Relaxed structures from a DFT study of Si on S's site in free-standing monolayer 1T-HfS2

They can include metastable forms and reference structures, such as a clean host or a free molecule. Learned potentials proposed many of the starting structures, and made any amorphous part.

A slab (Hf36S71Si, charge +1, net moment 1 μB), relaxed in rev-vdW-DF2:
108
Lattice="21.7761 0 0 -10.888 18.8586 0 0 0 19" pbc="T T F"
S 19.976 0.929 7.687
S 0.11 4.237 7.686
S 17.916 4.324 7.67
S 1.8 1.056 7.886
S 16.303 1.054 7.939
S 3.78 4.269 7.892
S -1.835 7.356 7.936
S 10.895 16.594 7.894
S 5.477 1.069 8.024
S 14.431 4.241 8.023
S 1.9 7.375 7.963
S 16.245 7.383 8.022
S 0.006 10.488 8.027
S -7.261 16.724 8.024
S 7.265 16.669 7.965
S 3.624 16.753 8.029
S 9.079 1.072 8.093
S 12.683 1.072 8.064
S 7.283 4.22 8.115
S 10.873 4.22 8.124
S 5.489 7.351 8.112
S 12.664 7.356 8.145
S -3.661 10.482 8.062
S 3.664 10.478 8.089
S 7.279 10.466 8.143
S 14.484 10.476 8.124
S -5.462 13.603 8.092
S -1.823 13.62 8.07
S 1.823 13.616 8.072
S 5.461 13.591 8.09
S 9.081 13.573 8.113
S 12.69 13.584 8.116
S -3.627 16.762 8.055
S -0.004 16.77 8.07
S 9.076 7.348 8.174
S 10.877 10.469 8.175
Hf 19.857 3.203 8.644
Hf 1.989 3.252 9.097
Hf 10.881 18.653 9.098
Hf 16.283 3.19 9.322
Hf 0.044 6.323 9.251
Hf 18.081 6.304 9.32
Hf 7.249 18.802 9.255
Hf 3.632 -0.001 9.392
Hf 14.508 0.006 9.459
Hf 5.509 3.132 9.526
Hf 3.669 6.35 9.511
Hf 14.482 6.307 9.547
Hf -1.824 9.434 9.456
Hf 1.809 9.457 9.482
Hf -3.628 12.575 9.524
Hf -0.006 12.578 9.507
Hf 3.621 12.577 9.531
Hf 9.038 15.649 9.513
Hf -9.031 15.664 9.527
Hf -5.433 15.717 9.503
Hf -1.811 15.714 9.524
Hf 1.807 15.718 9.508
Hf 5.417 15.706 9.484
Hf -3.624 18.848 9.503
Hf -0.001 18.856 9.525
Hf 9.095 3.145 9.571
Hf 12.694 3.145 9.551
Hf 7.273 6.293 9.614
Hf 10.88 6.293 9.624
Hf 5.456 9.447 9.585
Hf 9.077 9.427 9.646
Hf 12.692 9.433 9.624
Hf 16.326 9.435 9.55
Hf -7.249 12.553 9.572
Hf 7.249 12.553 9.586
Hf 10.889 12.557 9.616
S 18.369 2.187 10.584
S -1.783 5.002 10.581
S 1.729 5.119 10.738
S 9.135 17.945 10.741
S 3.481 2.142 10.782
S -0.012 8.272 10.843
S -9.187 17.916 10.782
S 5.533 17.877 10.845
S 14.608 2.117 10.895
S 16.403 5.198 10.854
S -3.602 8.292 10.893
S -1.81 11.485 10.945
S -5.506 17.847 10.915
S 1.851 17.826 10.947
S 7.226 2.079 10.998
S 10.9 2.082 11.004
S 5.391 5.219 10.98
S 12.734 5.225 11.023
S 3.583 8.359 10.986
S 14.545 8.362 11.023
S -5.426 11.521 11.003
S 1.8 11.505 10.963
S 5.42 11.538 11.023
S -7.26 14.705 10.998
S -3.638 14.674 10.968
S 0.004 14.665 10.971
S 3.638 14.69 10.964
S 7.255 14.719 10.988
S 10.879 14.723 10.982
S -1.824 17.815 10.969
S 9.065 5.22 11.055
S 7.231 8.381 11.065
S 10.892 8.379 11.093
S 9.06 11.548 11.066
S 12.714 11.541 11.056
Si -1.276 2.835 11.33

A slab (Hf36S71Si, net moment 2 μB), relaxed in rev-vdW-DF2:
108
Lattice="21.7761 0 0 -10.888 18.8586 0 0 0 19" pbc="T T F"
S 1.881 1.071 7.848
S 19.895 1.074 7.849
S -7.246 16.75 7.937
S 10.889 16.706 7.851
S 7.245 16.751 7.93
S 5.472 1.069 7.971
S 9.076 1.058 8.009
S 12.694 1.058 8.003
S 16.304 1.069 7.963
S -0.003 4.214 7.961
S 3.637 4.196 7.977
S 7.256 4.193 8.018
S 10.885 4.193 8.022
S 14.516 4.194 8.013
S 18.141 4.197 7.978
S -1.819 7.334 8
S 1.817 7.335 8
S 5.444 7.328 8.014
S 9.071 7.327 8.02
S 12.702 7.328 8.019
S 16.332 7.328 8.013
S -3.632 10.472 8.002
S -0.001 10.474 8.001
S 3.63 10.471 8.001
S 7.258 10.468 8.001
S 10.887 10.465 7.999
S 14.516 10.469 8.002
S -5.442 13.613 7.985
S -1.816 13.619 7.996
S 1.812 13.618 7.994
S 5.44 13.61 7.979
S 9.071 13.606 7.963
S 12.705 13.608 7.968
S -3.623 16.769 7.985
S -0.003 16.77 7.997
S 3.618 16.767 7.977
Hf -0.002 0.007 9.14
Hf 3.625 0 9.358
Hf 7.254 0 9.445
Hf 14.519 0.001 9.433
Hf 18.148 -0.001 9.356
Hf -1.797 3.127 9.377
Hf 1.799 3.131 9.369
Hf 16.344 3.139 9.447
Hf -7.262 12.574 9.435
Hf -3.632 12.572 9.445
Hf -0.001 12.57 9.446
Hf 3.629 12.572 9.442
Hf 7.26 12.574 9.431
Hf 10.888 12.579 9.423
Hf -9.076 15.732 9.384
Hf -5.444 15.718 9.42
Hf -1.815 15.716 9.44
Hf 1.813 15.716 9.439
Hf 5.442 15.717 9.409
Hf 9.073 15.73 9.376
Hf 10.887 0.002 9.456
Hf 5.431 3.14 9.454
Hf 9.069 3.143 9.47
Hf 12.707 3.143 9.465
Hf -3.617 6.273 9.458
Hf -0.001 6.285 9.452
Hf 3.616 6.276 9.455
Hf 7.253 6.285 9.473
Hf 10.887 6.286 9.472
Hf 14.52 6.285 9.469
Hf -5.441 9.423 9.457
Hf -1.817 9.425 9.45
Hf 1.814 9.426 9.45
Hf 5.44 9.424 9.456
Hf 9.073 9.43 9.457
Hf 12.702 9.431 9.456
S 18.188 2.063 10.848
S 10.885 14.701 10.839
S 5.472 17.816 10.848
S -9.144 17.879 10.763
S 9.14 17.876 10.76
S 3.579 2.065 10.851
S 7.242 2.089 10.906
S 10.888 2.092 10.913
S 14.532 2.086 10.898
S -1.802 5.203 10.878
S 1.801 5.202 10.875
S 5.429 5.228 10.909
S 9.07 5.237 10.921
S 12.705 5.236 10.918
S 16.342 5.226 10.906
S -3.627 8.378 10.904
S -0.001 8.377 10.9
S 3.625 8.378 10.904
S 7.256 8.387 10.911
S 10.887 8.389 10.912
S 14.518 8.385 10.91
S -5.451 11.534 10.893
S -1.817 11.527 10.895
S 1.816 11.528 10.895
S 5.449 11.535 10.891
S 9.076 11.541 10.887
S 12.697 11.54 10.888
S -7.283 14.695 10.859
S -3.641 14.675 10.884
S 0 14.671 10.891
S 3.641 14.676 10.879
S 7.278 14.696 10.852
S -5.477 17.817 10.856
S -1.822 17.809 10.896
S 1.823 17.81 10.891
Si -0.005 2.023 11.152

A slab (Hf36S71Si, charge -1, net moment 1 μB), relaxed in rev-vdW-DF2:
108
Lattice="21.7761 0 0 -10.888 18.8586 0 0 0 19" pbc="T T F"
S 5.445 1.021 7.925
S 9.076 1.032 7.921
S 12.703 1.031 7.922
S 16.333 1.02 7.927
S -0.001 4.217 7.896
S 3.634 4.193 7.89
S 7.269 4.197 7.906
S 10.887 4.194 7.908
S 14.506 4.194 7.901
S 18.142 4.192 7.888
S -1.817 7.344 7.93
S 1.82 7.344 7.938
S 5.437 7.343 7.936
S 16.337 7.343 7.924
S 9.07 7.352 7.925
S 12.701 7.351 7.919
S 1.826 1 7.957
S 19.955 1.004 7.965
S -3.623 10.481 7.958
S 0.003 10.476 7.968
S 3.626 10.481 7.97
S 7.253 10.491 7.966
S 10.885 10.5 7.958
S 14.52 10.491 7.954
S -5.442 13.621 7.97
S -1.811 13.609 7.97
S 1.817 13.61 7.976
S 5.443 13.621 7.983
S 9.073 13.643 7.989
S 12.7 13.642 7.983
S -3.629 16.746 7.957
S 0.003 16.745 7.954
S 3.633 16.745 7.965
S -7.257 16.755 7.976
S 7.258 16.755 7.985
S 10.888 16.82 8.02
Hf 5.41 3.134 9.334
Hf 16.362 3.136 9.335
Hf 3.623 0.013 9.425
Hf 7.256 0.005 9.387
Hf 10.889 0.002 9.383
Hf 14.522 0.005 9.392
Hf 18.154 0.014 9.431
Hf -1.794 3.113 9.357
Hf 1.789 3.106 9.355
Hf 9.061 3.14 9.355
Hf 12.711 3.141 9.353
Hf -0.002 6.256 9.358
Hf 3.62 6.255 9.373
Hf 7.254 6.278 9.364
Hf 10.888 6.282 9.356
Hf 14.521 6.279 9.353
Hf 18.154 6.257 9.362
Hf -5.443 9.425 9.393
Hf -1.814 9.413 9.411
Hf 1.812 9.413 9.418
Hf 5.443 9.424 9.407
Hf 9.073 9.433 9.397
Hf 12.704 9.434 9.389
Hf -7.267 12.593 9.418
Hf -3.633 12.568 9.42
Hf 0 12.566 9.426
Hf 3.633 12.568 9.432
Hf 7.267 12.591 9.43
Hf 10.889 12.593 9.425
Hf -5.453 15.721 9.426
Hf -1.818 15.715 9.41
Hf 1.818 15.714 9.417
Hf 5.453 15.722 9.438
Hf -9.092 15.769 9.438
Hf 9.091 15.767 9.446
Hf 0.003 0.113 9.534
S 3.67 2.111 10.832
S 7.265 2.106 10.808
S 10.889 2.104 10.809
S 14.511 2.11 10.808
S 18.103 2.115 10.831
S -1.808 5.221 10.824
S 1.802 5.211 10.826
S 5.447 5.225 10.81
S 9.076 5.235 10.81
S 12.703 5.237 10.806
S 16.327 5.23 10.803
S -3.635 8.355 10.836
S -0.003 8.357 10.844
S 3.632 8.353 10.846
S 7.264 8.365 10.838
S 10.891 8.369 10.829
S 14.514 8.367 10.828
S -1.809 17.818 10.841
S 1.809 17.82 10.845
S -5.445 11.51 10.857
S -1.818 11.511 10.866
S 1.814 11.511 10.873
S 5.446 11.511 10.87
S 9.077 11.517 10.866
S 12.704 11.517 10.86
S -7.251 14.664 10.877
S -3.622 14.663 10.867
S -0.002 14.666 10.866
S 3.622 14.665 10.877
S 7.255 14.666 10.887
S 10.891 14.675 10.89
S -9.032 17.822 10.907
S -5.42 17.817 10.86
S 5.421 17.82 10.867
S 9.038 17.825 10.909
Si -0.004 2.158 11.112

A slab (Hf36S71Si, charge -2), relaxed in rev-vdW-DF2:
108
Lattice="21.7761 0 0 -10.888 18.8586 0 0 0 19" pbc="T T F"
S 5.432 1.03 7.933
S 9.068 1.032 7.906
S 12.707 1.033 7.906
S 16.344 1.03 7.932
S 3.591 4.168 7.934
S 7.25 4.178 7.89
S 10.888 4.178 7.881
S 14.527 4.178 7.891
S 18.186 4.168 7.934
S -1.794 7.332 7.933
S 1.794 7.332 7.932
S 5.429 7.332 7.89
S 9.068 7.33 7.864
S 12.709 7.33 7.864
S 16.348 7.332 7.891
S -3.614 10.479 7.907
S 0 10.475 7.925
S 3.614 10.479 7.905
S 7.248 10.483 7.881
S 10.888 10.483 7.864
S 14.528 10.483 7.882
S -5.434 13.632 7.907
S -1.812 13.621 7.917
S 1.812 13.621 7.916
S 5.434 13.631 7.905
S 9.068 13.633 7.89
S 12.709 13.634 7.891
S -7.25 16.781 7.933
S -3.631 16.763 7.926
S 0 16.759 7.917
S 3.63 16.763 7.925
S 7.25 16.781 7.932
S 10.888 16.807 7.934
S 1.826 1.041 7.999
S 19.95 1.041 7.999
S 0 4.203 8
Hf 5.38 3.139 9.349
Hf 9.052 3.14 9.336
Hf 12.722 3.14 9.336
Hf 16.394 3.14 9.349
Hf -3.595 6.232 9.35
Hf 3.597 6.232 9.349
Hf 7.242 6.276 9.315
Hf 10.888 6.279 9.307
Hf 14.534 6.276 9.317
Hf -5.432 9.413 9.337
Hf 5.432 9.413 9.336
Hf 9.068 9.432 9.307
Hf 12.709 9.433 9.307
Hf -7.266 12.591 9.338
Hf 7.266 12.591 9.335
Hf 10.888 12.591 9.316
Hf -9.104 15.771 9.35
Hf 9.102 15.771 9.349
Hf 3.594 0.019 9.429
Hf 7.242 0.009 9.383
Hf 10.888 0.007 9.364
Hf 14.535 0.01 9.382
Hf 18.182 0.02 9.428
Hf 0.001 6.247 9.429
Hf -1.815 9.409 9.382
Hf 1.815 9.409 9.382
Hf -3.635 12.569 9.365
Hf 0 12.565 9.369
Hf 3.635 12.569 9.363
Hf -5.462 15.725 9.383
Hf -1.821 15.718 9.37
Hf 1.821 15.719 9.369
Hf 5.462 15.725 9.381
Hf 0 0.095 9.535
Hf -1.733 3.096 9.535
Hf 1.732 3.096 9.535
S 7.274 2.107 10.804
S 10.888 2.106 10.79
S 14.502 2.107 10.804
S 5.457 5.246 10.797
S 9.077 5.248 10.77
S 12.699 5.248 10.771
S 16.319 5.245 10.797
S -3.647 8.389 10.805
S 0.001 8.413 10.843
S 3.648 8.389 10.804
S 7.269 8.379 10.77
S 10.888 8.381 10.755
S 14.507 8.379 10.771
S -5.454 11.519 10.791
S -1.819 11.532 10.818
S 1.819 11.532 10.817
S 5.454 11.519 10.79
S 9.081 11.516 10.771
S 12.695 11.516 10.771
S -7.261 14.648 10.805
S 7.261 14.648 10.804
S -3.625 14.66 10.818
S 0 14.667 10.816
S 3.625 14.66 10.817
S 10.888 14.652 10.797
S -5.417 17.795 10.844
S -1.806 17.811 10.818
S 1.806 17.811 10.817
S 5.416 17.794 10.842
S 3.7 2.083 10.888
S 18.076 2.082 10.887
S -1.839 5.305 10.888
S 1.84 5.305 10.888
S -9.028 17.756 10.888
S 9.027 17.755 10.887
Si 0 2.095 11.136
